Relaxed point defects in Mg2TiO4 (P4122)

Each is one defect in a periodic cell, named by the atoms that it adds and removes. Nearby atoms may have rearranged, and its site needn't be the most stable one. Unless it was free, the lattice is the bulk crystal's, which may come from another functional.

N in place of one O atom (Mg32NO63Ti16, charge +1, atomic moments summing to 1.4 μB), loosely relaxed in r2SCAN:
112
Lattice="5.9781 5.9781 -8.3955 5.9781 -5.9781 -8.3955 -5.9781 5.9781 -8.3955" pbc="T T T"
Mg 4.493 5.978 -23.089
O 4.428 3.09 -21.125
Mg 5.979 4.496 -20.986
Ti 2.998 4.565 -20.994
O 4.416 5.824 -21.01
O 7.536 3.093 -20.856
Mg 4.466 7.483 -19.943
O 2.891 4.412 -19.028
O 6.124 1.576 -18.853
Ti 7.395 2.983 -18.904
O 6.14 4.411 -18.906
O 2.899 1.534 -18.766
O 8.866 1.539 -18.763
O 2.895 7.531 -18.752
Mg 4.476 4.47 -17.833
Ti 2.983 1.397 -16.862
O 1.571 2.873 -16.933
O 7.559 2.878 -16.948
O 1.567 8.862 -16.921
O 1.579 0.148 -16.825
O 4.422 0.168 -16.759
O 7.535 0.169 -16.794
O 10.397 0.158 -16.767
Ti 8.972 1.411 -16.797
Mg 5.978 1.53 -16.755
O 1.574 6.13 -16.816
Ti 2.988 7.4 -16.793
Mg 0.008 7.457 -16.788
O 4.415 6.115 -16.734
O 4.406 2.911 -16.602
Mg 1.503 4.467 -15.757
O 3.038 1.502 -14.798
O 9.072 1.565 -14.83
N 5.939 4.308 -14.834
O 3.066 7.553 -14.827
Mg 4.5 -0.03 -14.702
O -0.157 1.56 -14.72
O 5.793 1.623 -14.682
Ti -1.404 2.987 -14.698
O -0.137 4.41 -14.663
Mg -1.465 5.983 -14.689
Mg 4.392 6.027 -14.67
O -0.157 7.546 -14.717
Ti -1.414 8.973 -14.684
O -0.153 10.39 -14.671
O 3.099 -1.561 -14.56
O 9.072 -1.555 -14.559
Ti 4.328 2.867 -14.625
O 3.093 4.414 -14.55
Mg 1.45 1.491 -13.604
Mg 7.482 1.512 -13.647
Mg 1.491 7.498 -13.644
O 4.428 -2.89 -12.73
O -1.56 3.09 -12.727
O 4.423 3.094 -12.715
Mg 5.985 -1.48 -12.603
Ti 2.996 -1.421 -12.59
O 1.567 -0.164 -12.565
O 4.418 -0.155 -12.623
O 7.552 -0.156 -12.576
Mg -0.009 4.495 -12.589
O -1.575 5.824 -12.612
O 1.564 5.838 -12.562
O 4.432 5.806 -12.639
O 7.537 -2.896 -12.46
O 1.569 3.105 -12.459
O 7.51 3.097 -12.46
Mg 5.948 4.471 -12.482
Ti 2.952 4.581 -12.534
Mg -1.492 7.485 -11.555
Mg 4.487 1.488 -11.529
Mg 4.475 7.477 -11.549
O 2.898 -1.554 -10.632
O -3.092 4.423 -10.637
O 2.89 4.448 -10.621
O 6.14 -4.415 -10.479
Ti 7.385 -2.978 -10.513
O 6.143 -1.563 -10.524
Mg 1.491 0.004 -10.505
Mg 7.473 0 -10.498
O 0.152 1.569 -10.48
O 6.146 1.564 -10.468
Ti 1.4 2.98 -10.473
Ti 7.41 2.981 -10.482
O 0.154 4.415 -10.517
O 6.136 4.404 -10.475
Mg 1.458 5.988 -10.465
O 2.891 1.579 -10.372
Mg 4.489 -1.506 -9.46
Mg -1.507 4.474 -9.442
Mg 4.472 4.475 -9.423
O 1.583 0.187 -8.457
O 1.551 2.898 -8.534
Mg 5.981 -4.497 -8.401
O 4.413 0.153 -8.382
Ti 3.013 1.439 -8.404
Mg 0.001 1.467 -8.385
O 4.43 -3.081 -8.263
O -1.55 2.879 -8.261
O 4.429 2.886 -8.261
Mg 1.73 -1.48 -7.492
Mg -4.469 4.471 -7.339
Mg 1.512 4.479 -7.343
O 3.091 1.555 -6.44
O -0.173 1.535 -6.312
Ti -1.415 2.991 -6.296
O -0.148 4.405 -6.277
O 3.136 -1.544 -6.162
Mg 1.503 1.495 -5.256
Ti 2.991 -1.423 -4.206
O 1.53 -0.184 -4.202
Mg 1.472 -0.01 -2.115

N in place of one O atom (Mg32NO63Ti16, charge +3), loosely relaxed in r2SCAN:
112
Lattice="5.9781 5.9781 -8.3955 5.9781 -5.9781 -8.3955 -5.9781 5.9781 -8.3955" pbc="T T T"
O 5.758 4.429 -23.009
O 4.389 3.083 -21.098
Mg 5.948 4.491 -20.961
O 4.378 5.821 -20.979
O 7.57 3.151 -20.884
Mg 4.459 7.491 -19.936
O 2.862 4.383 -18.993
O 6.143 1.567 -18.889
Ti 7.381 2.966 -18.897
O 6.13 4.394 -18.891
O 2.9 1.467 -18.781
O 8.867 1.579 -18.78
O 2.899 7.532 -18.737
Mg 4.464 4.502 -17.843
Ti 3.149 1.496 -16.948
O 1.628 2.827 -16.886
O 7.533 2.907 -16.95
O 1.567 8.822 -16.913
O 4.497 0.191 -16.804
O 7.566 0.154 -16.836
O 10.402 0.164 -16.765
Ti 8.993 1.418 -16.797
Mg 6.054 1.492 -16.79
O 1.593 6.117 -16.791
Ti 2.983 7.388 -16.802
Mg 0.008 7.451 -16.782
Mg -0.019 1.536 -16.745
O 4.424 6.136 -16.737
O 4.412 2.872 -16.605
O 1.614 0.196 -16.46
Mg 1.52 4.447 -15.731
Mg 1.309 10.293 -15.741
N 2.351 0.47 -15.19
O 2.857 -0.838 -14.799
Mg 4.706 -0.041 -14.753
O 9.022 1.569 -14.844
O 3.124 7.611 -14.809
Mg 10.419 0.003 -14.681
O -0.251 1.573 -14.702
O 5.805 1.593 -14.723
Ti -1.459 3.013 -14.694
O -0.15 4.396 -14.679
O 5.932 4.498 -14.655
Mg -1.453 5.983 -14.691
Mg 4.47 5.994 -14.684
O -0.135 7.574 -14.698
Ti -1.447 8.948 -14.667
Ti 4.752 3.165 -14.645
O 3.161 4.335 -14.595
O 9.035 -1.561 -14.53
Mg 1.285 1.425 -13.561
Mg 7.488 1.507 -13.612
Mg 1.525 7.5 -13.626
O 4.347 -2.811 -12.827
O 4.495 3.086 -12.765
O 4.413 -0.11 -12.691
O -1.566 3.094 -12.719
Mg 5.966 -1.468 -12.602
Ti 8.96 -1.417 -12.593
Mg 0.019 4.478 -12.615
Ti -2.954 4.558 -12.578
Ti 2.986 4.554 -12.576
O -1.542 5.808 -12.621
O 1.597 5.809 -12.606
O 4.419 5.833 -12.636
Ti 2.973 -1.336 -12.463
O 1.528 -0.151 -12.47
O 7.524 -0.163 -12.55
O 1.602 3.065 -12.501
Mg 6.006 4.555 -12.518
O 7.485 -2.914 -12.422
O 7.525 3.1 -12.431
Mg -1.475 7.459 -11.585
Mg 4.494 1.513 -11.542
O 2.917 4.418 -10.663
O 2.926 -1.498 -10.624
O -3.084 4.439 -10.604
Ti 7.356 -2.955 -10.5
O 6.106 -1.575 -10.506
Mg 7.461 -0.001 -10.486
O 0.152 1.573 -10.488
O 6.145 1.571 -10.463
Ti 1.425 2.975 -10.501
Ti 7.408 2.982 -10.5
O 0.186 4.406 -10.546
Mg 1.501 5.971 -10.503
O 6.149 -4.44 -10.414
Mg 1.453 0.005 -10.447
O 2.905 1.559 -10.366
O 6.169 4.446 -10.449
Mg -1.469 4.467 -9.456
Mg 4.483 -1.48 -9.397
Mg 4.469 4.482 -9.439
O 1.562 2.887 -8.556
O 1.586 0.172 -8.427
O 4.429 0.172 -8.361
Ti 3.017 1.436 -8.414
Mg 0.022 1.459 -8.44
O 4.409 -3.074 -8.265
O -1.517 2.9 -8.229
O 4.432 2.904 -8.247
Mg 1.6 -1.477 -7.389
Mg 1.539 4.467 -7.38
O 3.112 1.556 -6.433
O -0.083 1.514 -6.316
Ti -1.265 2.865 -6.322
O -0.119 4.371 -6.286
O 3.103 -1.537 -6.147
Mg 1.584 1.492 -5.224
O 1.588 -0.152 -4.172
Mg -1.498 1.536 -3.161
Mg 1.494 0.006 -2.181

N in place of one O atom (Mg32NO63Ti16, atomic moments summing to 0.7 μB), loosely relaxed in r2SCAN:
112
Lattice="5.9781 5.9781 -8.3955 5.9781 -5.9781 -8.3955 -5.9781 5.9781 -8.3955" pbc="T T T"
O 4.427 3.093 -21.129
Mg 5.974 4.487 -20.987
O 4.414 5.825 -21.012
O 7.538 3.087 -20.859
Mg 4.464 7.484 -19.935
O 2.892 4.427 -19.03
O 6.135 1.561 -18.873
Ti 7.398 2.985 -18.892
O 6.138 4.406 -18.912
O 2.879 1.569 -18.803
O 8.865 1.551 -18.758
O 2.885 7.529 -18.753
Mg 4.476 4.473 -17.845
O 1.561 2.882 -16.927
O 7.537 2.886 -16.93
O 1.558 8.866 -16.925
O 1.569 0.144 -16.849
O 7.543 0.154 -16.816
O 10.39 0.152 -16.773
Ti 2.995 1.416 -16.821
Ti 8.969 1.414 -16.794
Mg 0.006 1.474 -16.791
Mg 5.982 1.483 -16.799
O 1.567 6.13 -16.81
O 4.412 6.133 -16.77
Ti 2.987 7.392 -16.794
Mg 0.003 7.459 -16.793
O 4.407 0.15 -16.735
O 4.452 2.888 -16.673
Mg 1.504 4.464 -15.743
N 3.015 1.646 -14.815
O 9.058 1.556 -14.833
O 3.096 7.529 -14.826
Mg 4.567 -0.049 -14.691
Mg 10.463 -0.002 -14.696
O -0.182 1.559 -14.714
O 5.818 1.551 -14.71
Ti -1.425 2.993 -14.698
Ti 4.591 2.998 -14.698
O -0.155 4.406 -14.672
O 5.849 4.444 -14.667
Mg -1.478 5.977 -14.692
Mg 4.5 5.969 -14.695
O -0.152 7.544 -14.715
Ti -1.41 8.97 -14.695
O -0.149 10.393 -14.674
O 9.075 -1.554 -14.56
O 3.102 -1.536 -14.561
O 3.089 4.385 -14.564
Mg 1.409 1.497 -13.566
Mg 7.488 1.507 -13.638
Mg 1.511 7.474 -13.644
O 4.421 -2.889 -12.729
O -1.552 3.088 -12.728
O 4.452 3.113 -12.712
Mg 5.983 -1.491 -12.586
Ti 2.988 -1.42 -12.596
Ti 8.967 -1.415 -12.593
O 1.557 -0.173 -12.553
O 4.415 -0.153 -12.627
O 7.544 -0.154 -12.575
Mg 0.003 4.5 -12.591
Ti 3.004 4.547 -12.585
Mg 5.986 4.506 -12.601
Ti -2.982 4.56 -12.591
O -1.56 5.822 -12.618
O 1.575 5.815 -12.576
O 4.407 5.828 -12.622
O 7.534 -2.885 -12.468
O 7.542 3.09 -12.458
O 1.545 3.1 -12.435
Mg 4.47 1.512 -11.553
Mg -1.5 7.486 -11.557
Mg 4.468 7.482 -11.545
O 2.893 -1.559 -10.633
O -3.084 4.421 -10.631
O 2.89 4.42 -10.628
O 6.131 -4.409 -10.48
Ti 7.403 -3 -10.507
O 6.138 -1.567 -10.519
Mg 1.484 -0.006 -10.487
Mg 7.46 -0.005 -10.494
O 0.152 1.564 -10.473
O 6.133 1.566 -10.475
Ti 1.408 2.99 -10.48
Ti 7.39 2.99 -10.496
O 0.152 4.417 -10.503
O 6.137 4.413 -10.521
Mg 1.487 5.978 -10.5
O 2.886 1.554 -10.363
Mg 4.48 -1.508 -9.451
Mg -1.511 4.469 -9.435
Mg 4.478 4.472 -9.449
O 1.555 2.883 -8.525
O 1.571 0.154 -8.421
O 4.415 0.153 -8.376
Ti 2.994 1.414 -8.4
Mg 0.002 1.477 -8.394
O 4.423 -3.092 -8.264
O -1.555 2.883 -8.256
O 4.426 2.886 -8.264
Mg -4.464 4.484 -7.353
Mg 1.513 -1.503 -7.349
Mg 1.519 4.47 -7.349
O 3.097 1.554 -6.436
O -0.152 1.561 -6.317
Ti -1.411 2.971 -6.291
O -0.131 4.383 -6.269
O 3.095 -1.554 -6.163
Mg 1.515 1.502 -5.251
O 1.576 -0.155 -4.178
Mg 1.486 0.001 -2.11

N in place of one O atom (Mg32NO63Ti16, charge +2, atomic moments summing to 0.7 μB), loosely relaxed in r2SCAN:
112
Lattice="5.9781 5.9781 -8.3955 5.9781 -5.9781 -8.3955 -5.9781 5.9781 -8.3955" pbc="T T T"
Mg 4.493 5.976 -23.092
O 4.423 3.087 -21.118
Mg 5.991 4.497 -20.998
Ti 3.007 4.568 -21.003
O 4.418 5.825 -20.993
O 7.544 3.092 -20.866
O 2.905 4.399 -19.012
Ti 7.417 2.982 -18.92
O 6.179 4.432 -18.941
Mg 1.502 5.97 -18.881
O 8.87 1.529 -18.785
O 6.111 1.596 -18.828
O 2.886 7.543 -18.765
O 2.902 1.513 -18.725
Mg 4.528 4.663 -17.96
O 7.6 2.855 -16.963
O 1.633 2.837 -16.895
O 1.549 8.857 -16.925
O 1.512 0.071 -16.832
O 10.4 0.147 -16.77
O 4.423 0.248 -16.767
O 7.548 0.15 -16.804
Ti 2.838 1.276 -16.825
Ti 8.983 1.4 -16.811
O 1.58 6.128 -16.805
O 4.403 6.192 -16.773
Ti 2.966 7.432 -16.791
Mg 6.045 1.493 -16.739
O 4.898 3.387 -16.402
Mg 1.503 4.462 -15.742
Mg 1.486 10.383 -15.7
N 5.614 4.083 -15.429
O 3.032 1.514 -14.855
O 9.066 1.555 -14.838
O 3.061 7.558 -14.83
Mg 4.512 -0.053 -14.711
O -0.164 1.566 -14.732
O 5.777 1.565 -14.671
Ti -1.427 2.986 -14.711
O -0.163 4.41 -14.672
Mg 4.379 6.019 -14.716
O -0.169 7.539 -14.719
Ti -1.425 8.958 -14.681
O -0.166 10.385 -14.659
O 3.101 -1.551 -14.57
O 9.066 -1.552 -14.547
Ti 4.354 2.814 -14.458
O 3.098 4.377 -14.527
Mg 1.482 7.508 -13.658
Mg 1.44 1.503 -13.613
Mg 7.485 1.495 -13.639
O 4.436 -2.887 -12.733
O -1.584 3.1 -12.746
O 4.443 5.795 -12.681
Mg 5.986 -1.482 -12.599
Ti 3.004 -1.419 -12.596
O 1.582 -0.156 -12.589
O 4.422 -0.15 -12.625
O 7.553 -0.167 -12.561
O 4.468 3.087 -12.647
Mg -0.034 4.501 -12.599
O -1.605 5.828 -12.625
O 1.543 5.858 -12.568
O 1.576 3.122 -12.477
O 7.479 3.103 -12.472
Ti 2.916 4.621 -12.541
O 7.541 -2.91 -12.446
Mg 5.939 4.49 -12.416
Mg -1.519 1.532 -11.561
Mg 4.493 1.452 -11.479
Mg -1.501 7.481 -11.543
O 2.907 -1.549 -10.639
O -3.103 4.431 -10.65
O 2.886 4.464 -10.636
O 6.149 -4.415 -10.471
Ti 7.41 -2.982 -10.525
O 6.159 -1.58 -10.503
Mg 1.507 0.022 -10.527
O 6.151 1.549 -10.457
O 0.15 1.582 -10.501
Ti 1.398 2.993 -10.482
Ti 7.407 2.97 -10.488
O 0.144 4.427 -10.534
O 6.132 4.404 -10.458
Mg 1.446 5.995 -10.465
O 2.882 1.592 -10.376
Mg 4.49 -1.508 -9.46
Mg -1.509 4.506 -9.453
Mg 4.463 4.465 -9.42
O 1.565 0.204 -8.468
O 1.547 2.911 -8.548
Mg 5.935 -4.488 -8.416
O 4.396 0.153 -8.391
Ti 3.003 1.444 -8.406
Mg -0.006 1.507 -8.402
Mg 5.976 1.467 -8.392
O 4.431 -3.087 -8.274
O -1.564 2.922 -8.258
O 4.42 2.883 -8.256
Mg 1.671 -1.483 -7.543
Mg 1.517 4.473 -7.344
O 3.077 1.56 -6.443
Mg 4.485 0 -6.307
O -0.18 1.525 -6.328
Ti -1.409 2.986 -6.299
O -0.138 4.397 -6.277
O 3.073 -1.551 -6.187
Mg 1.49 1.496 -5.266
Ti 2.972 -1.426 -4.225
O 1.496 -0.189 -4.225
Mg -1.493 1.493 -3.172
Mg 1.455 -0.018 -2.157

N in place of one O atom (Mg80NO159Ti40, charge -1), relaxed in r2SCAN:
280
Lattice="5.9781 11.9562 -8.3955 5.9781 11.9562 8.3955 11.9562 -5.9781 -8.3955" pbc="T T T"
Mg 16.446 5.975 -14.692
O 17.756 7.54 -14.707
O 16.378 3.088 -12.727
O 16.373 9.07 -12.725
Ti 14.946 4.559 -12.591
O 13.523 5.822 -12.57
O 16.368 5.821 -12.613
Mg 17.937 10.48 -12.588
O 13.509 9.067 -12.459
O 19.473 9.078 -12.441
Mg 16.43 7.484 -11.54
O 14.843 4.422 -10.628
O 14.84 10.399 -10.628
Mg 13.433 -0.016 -10.494
O 12.11 1.564 -10.471
Ti 13.373 2.981 -10.492
O 12.113 4.409 -10.517
Mg 13.438 5.975 -10.494
O 12.111 7.541 -10.473
O 18.088 7.543 -10.468
Ti 13.368 8.967 -10.495
Ti 19.352 8.977 -10.496
O 12.11 10.385 -10.52
O 18.08 10.393 -10.506
Mg 19.417 11.955 -10.495
O 18.089 13.525 -10.468
O 14.84 1.556 -10.361
O 14.841 7.531 -10.36
O 20.822 13.519 -10.356
Mg 10.453 4.469 -9.446
Mg 16.428 4.471 -9.444
Mg 10.447 10.457 -9.443
Mg 16.423 10.452 -9.44
O 13.509 2.885 -8.531
O 7.538 8.866 -8.529
O 13.51 8.863 -8.53
O 19.491 14.845 -8.529
Mg 11.96 -4.503 -8.405
O 10.39 0.149 -8.375
O 13.523 0.151 -8.413
Ti 14.946 1.405 -8.393
Mg 11.958 1.475 -8.395
O 10.391 6.129 -8.376
O 13.523 6.131 -8.419
O 16.368 6.132 -8.374
Ti 8.969 7.395 -8.398
Ti 14.946 7.393 -8.395
Mg 11.955 7.457 -8.395
Mg 17.936 7.46 -8.397
O 7.518 12.096 -8.446
O 10.407 12.096 -8.383
O 13.529 12.109 -8.424
O 16.37 12.113 -8.373
O 19.502 12.114 -8.414
Mg 11.944 13.437 -8.393
Ti 14.942 13.373 -8.397
Mg 17.935 13.439 -8.394
Ti 20.925 13.371 -8.395
O 10.403 2.882 -8.262
O 16.378 2.887 -8.262
O 10.402 8.86 -8.261
O 16.375 8.863 -8.262
O 16.384 14.843 -8.262
O 22.36 14.846 -8.262
Mg 7.487 4.47 -7.351
Mg 7.488 10.471 -7.352
Mg 13.467 -1.521 -7.34
Mg 13.462 4.469 -7.348
Mg 19.443 10.449 -7.345
Mg 13.46 10.452 -7.348
Mg 19.44 16.43 -7.347
O 9.071 1.552 -6.432
O 15.052 1.559 -6.433
O 9.072 7.523 -6.432
O 15.046 7.532 -6.432
N 9.065 13.546 -6.423
O 15.055 13.511 -6.432
O 21.029 13.514 -6.433
Ti 10.54 -2.99 -6.299
O 11.798 -1.569 -6.272
Mg 10.474 -0.004 -6.298
O 11.804 1.563 -6.318
Ti 10.542 2.983 -6.298
O 11.803 4.407 -6.276
Mg 10.475 5.972 -6.3
Mg 16.453 5.978 -6.298
O 5.826 7.544 -6.322
O 11.802 7.535 -6.32
O 17.78 7.544 -6.32
Ti 4.568 8.967 -6.298
Ti 10.539 8.96 -6.292
Ti 16.522 8.968 -6.296
O 5.825 10.389 -6.271
O 11.808 10.374 -6.267
O 17.778 10.391 -6.278
Mg 10.496 11.949 -6.308
Mg 16.455 11.957 -6.299
O 11.832 13.512 -6.319
O 17.783 13.524 -6.32
Ti 10.472 14.87 -6.297
Ti 16.518 14.946 -6.298
O 11.804 16.389 -6.262
O 17.782 16.368 -6.274
Mg 16.453 17.932 -6.297
O 9.064 -1.555 -6.16
O 9.073 4.417 -6.166
O 15.045 4.425 -6.163
O 9.071 10.378 -6.155
O 15.047 10.401 -6.165
O 15.05 16.376 -6.162
O 21.025 16.377 -6.161
Mg 7.486 7.483 -5.25
Mg 19.443 13.465 -5.251
Mg 7.482 1.504 -5.249
Mg 13.468 1.494 -5.244
Mg 13.461 7.481 -5.249
Mg 7.452 13.461 -5.219
Mg 13.466 13.465 -5.25
Mg 19.435 19.438 -5.246
O 4.431 3.09 -4.34
O 10.404 3.088 -4.334
O 16.378 3.095 -4.333
O 10.402 9.059 -4.329
O 16.373 9.068 -4.338
O 16.385 15.045 -4.332
O 10.4 15.078 -4.295
Mg 5.977 -1.483 -4.2
Ti 8.968 -1.418 -4.199
O 7.543 -0.157 -4.176
O 10.387 -0.155 -4.221
O 13.515 -0.149 -4.158
Mg 5.978 4.496 -4.202
Mg 11.957 4.493 -4.199
Ti 8.966 4.558 -4.199
Ti 14.946 4.561 -4.201
O 4.418 5.824 -4.23
O 7.548 5.822 -4.179
O 10.392 5.819 -4.223
O 13.521 5.822 -4.176
O 16.365 5.824 -4.223
Mg 5.977 10.468 -4.194
Ti 8.968 10.544 -4.2
Mg 11.959 10.466 -4.195
Ti 14.947 10.542 -4.199
Mg 17.94 10.47 -4.187
O 7.537 11.789 -4.161
O 10.397 11.784 -4.207
O 13.525 11.799 -4.175
O 16.368 11.801 -4.225
O 19.505 11.81 -4.183
Mg 11.956 16.448 -4.231
Mg 17.936 16.45 -4.197
Ti 8.985 16.524 -4.205
Ti 14.946 16.518 -4.198
O 10.39 17.797 -4.204
O 13.533 17.781 -4.169
O 16.374 17.778 -4.221
O 7.539 3.091 -4.069
O 13.512 3.09 -4.063
O 7.531 9.061 -4.06
O 13.513 9.066 -4.063
O 13.526 15.045 -4.059
O 19.491 15.048 -4.063
Mg 16.426 7.485 -3.152
Mg 10.444 13.467 -3.162
Mg 16.428 19.438 -3.15
Mg 4.461 1.506 -3.14
Mg 10.454 1.504 -3.148
Mg 4.471 7.474 -3.149
Mg 10.451 7.476 -3.148
Mg 16.43 13.459 -3.15
Mg 10.453 19.448 -3.142
O 2.897 4.434 -2.246
O 8.87 4.423 -2.238
O 14.844 4.424 -2.234
O 8.862 10.393 -2.229
O 14.846 10.398 -2.234
O 8.852 16.382 -2.215
O 14.847 16.378 -2.231
Mg 7.458 -0.001 -2.101
O 6.14 1.566 -2.087
Ti 7.391 2.987 -2.098
Ti 13.373 2.989 -2.098
O 6.138 4.413 -2.127
O 12.11 4.412 -2.122
Mg 7.462 5.975 -2.1
Mg 13.438 5.977 -2.099
O 6.134 7.54 -2.077
O 12.111 7.543 -2.079
O 18.075 7.541 -2.09
Ti 19.385 8.925 -2.097
Ti 7.396 8.965 -2.101
Ti 13.375 8.965 -2.099
O 6.131 10.384 -2.117
O 12.114 10.387 -2.119
O 18.096 10.389 -2.138
Mg 7.458 11.954 -2.094
Mg 13.439 11.955 -2.101
O 12.11 13.521 -2.081
Ti 13.366 14.948 -2.104
O 12.116 16.369 -2.122
Mg 13.439 17.934 -2.1
O 12.114 19.501 -2.074
Ti 13.373 20.928 -2.101
O 2.855 1.577 -2.024
O 8.869 1.553 -1.967
O 8.866 7.528 -1.964
O 14.84 7.531 -1.965
O 8.864 13.508 -1.964
O 14.846 13.507 -1.965
O 14.845 19.487 -1.965
Mg 16.434 4.476 -1.053
Mg 10.45 10.45 -1.051
Mg 16.453 10.444 -1.063
Mg 10.449 16.428 -1.057
Mg 4.476 4.466 -1.05
Mg 10.449 4.471 -1.048
O 1.529 2.898 -0.152
O 7.544 2.886 -0.142
O 7.534 8.86 -0.133
O 13.507 8.863 -0.136
O 7.533 14.838 -0.126
O 13.515 14.839 -0.137
O 4.413 6.138 0.011
O 7.548 6.127 -0.024
O 10.392 6.131 0.022
O 13.518 6.132 -0.024
O 16.359 6.13 0.024
Ti 8.963 7.386 0
Ti 14.944 7.393 0.002
Mg 5.979 7.457 -0.003
Mg 11.955 7.459 -0.002
O 7.545 12.108 -0.02
O 10.391 12.109 0.02
O 13.522 12.109 -0.025
Ti 8.967 13.375 -0.004
Mg 11.955 13.438 -0.004
Ti 14.946 13.367 -0.006
O 10.393 18.091 0.019
O 13.524 18.088 -0.023
Mg 11.96 19.418 -0.002
Ti 2.983 1.423 0.118
O 4.438 2.891 0.116
O 10.401 8.862 0.132
O 16.369 8.863 0.135
O 10.402 14.841 0.129
Mg 7.483 10.448 1.05
Mg 13.462 10.45 1.046
Mg 7.453 4.464 1.068
O 9.071 7.53 1.964
O 15.038 7.532 1.964
O 9.073 13.51 1.962
Mg 4.517 5.957 2.096
O 11.801 7.542 2.074
O 5.827 7.552 2.072
Ti 4.562 8.961 2.095
Ti 10.54 8.967 2.096
O 5.821 10.391 2.118
O 11.803 10.389 2.118
Mg 10.475 11.957 2.096
O 11.804 13.521 2.071
Ti 10.54 14.947 2.099
O 11.808 16.367 2.115
Mg 10.477 17.932 2.098
O 9.072 10.396 2.228
O 9.079 16.38 2.222
O 3.081 4.466 2.253
Mg 7.483 7.477 3.146
Mg 7.488 13.466 3.15
O 10.403 9.065 4.058
Mg 5.979 10.475 4.194
Ti 8.966 10.543 4.196
O 7.544 11.794 4.208
O 10.392 11.799 4.171
Ti 8.96 16.515 4.199
O 7.534 9.065 4.328
O 7.537 15.066 4.304
O 8.868 10.391 6.153
O 6.133 10.386 6.265
Mg 7.475 11.968 6.306
